Relaxed surfaces of WAl12 (Im-3)

Miller indices refer to the conventional cell with roughly a = 7.5 Å. A slab's termination, or an adsorbate's site, needn't be the most stable one. Unless it was free, the lattice is the bulk crystal's, which may come from another functional.

A (110) slab (24 Al and 2 W atoms), relaxed in r2SCAN:
26
Lattice="6.5283 0 0 -2.1761 6.1549 0 0 0 25.4605" pbc="T T F"
Al 5.953 0.407 7.796
Al 0.087 2.843 8.519
Al 1.7 5.125 8.519
Al 1.755 0.641 9.029
Al 4.333 4.287 9.029
Al 4.237 1.62 9.438
W 2.189 3.068 10.135
Al 0.026 4.598 10.695
Al 0.046 1.742 11.07
Al 2.725 5.531 11.07
Al 2.714 0.956 11.707
Al 4.356 3.278 11.707
Al 1.643 3.454 12.735
Al -1.643 5.778 12.726
Al -0.538 2.122 13.753
Al 2.173 5.955 13.753
Al 2.13 1.335 14.391
Al 3.803 3.702 14.391
Al -0.026 4.635 14.766
W 6.515 0.009 15.325
Al 4.467 1.457 16.023
Al 0.421 2.436 16.432
Al 2.195 4.945 16.432
Al 2.089 0.234 16.941
Al 4.828 4.107 16.941
Al 2.751 2.671 17.665

A (110) slab with F added as an adsorbate (24 Al, 1 F and 2 W atoms), relaxed in r2SCAN with the first 14 atoms held:
27
Lattice="6.5283 0 0 -2.1761 6.1549 0 0 0 25.4605" pbc="T T F"
Al 5.953 0.407 6.546
Al 0.087 2.843 7.269
Al 1.7 5.125 7.269
Al 1.755 0.641 7.779
Al 4.333 4.287 7.779
Al 4.237 1.62 8.188
W 2.189 3.068 8.885
Al 0.026 4.598 9.445
Al 0.046 1.742 9.82
Al 2.725 5.531 9.82
Al 2.714 0.956 10.457
Al 4.356 3.278 10.457
Al 1.643 3.454 11.485
Al -1.643 5.778 11.476
Al -0.537 2.131 12.515
Al 2.164 5.95 12.515
Al 2.136 1.323 13.141
Al 3.816 3.7 13.141
Al -0.051 4.652 13.62
W 6.524 0.003 14.056
Al 4.471 1.454 14.818
Al 0.414 2.387 15.178
Al 2.239 4.968 15.178
Al 2.009 0.228 15.831
Al 4.807 4.184 15.831
Al 2.742 2.677 16.427
F -0.735 5.135 17.1

A (110) slab with F added as an adsorbate (24 Al, 1 F and 2 W atoms), relaxed in r2SCAN with the first 14 atoms held:
27
Lattice="6.5283 0 0 -2.1761 6.1549 0 0 0 25.4605" pbc="T T F"
Al 5.953 0.407 6.546
Al 0.087 2.843 7.269
Al 1.7 5.125 7.269
Al 1.755 0.641 7.779
Al 4.333 4.287 7.779
Al 4.237 1.62 8.188
W 2.189 3.068 8.885
Al 0.026 4.598 9.445
Al 0.046 1.742 9.82
Al 2.725 5.531 9.82
Al 2.714 0.956 10.457
Al 4.356 3.278 10.457
Al 1.643 3.454 11.485
Al -1.643 5.778 11.476
Al -0.527 2.111 12.528
Al 2.186 5.948 12.528
Al 2.141 1.332 13.114
Al 3.81 3.692 13.114
Al -0.007 4.621 13.543
W 6.523 0.004 14.086
Al 4.445 1.473 14.825
Al 0.452 2.425 15.241
Al 2.216 4.921 15.241
Al 2.087 0.281 15.668
Al 4.783 4.094 15.668
Al 2.722 2.691 16.746
F 2.866 2.589 18.393
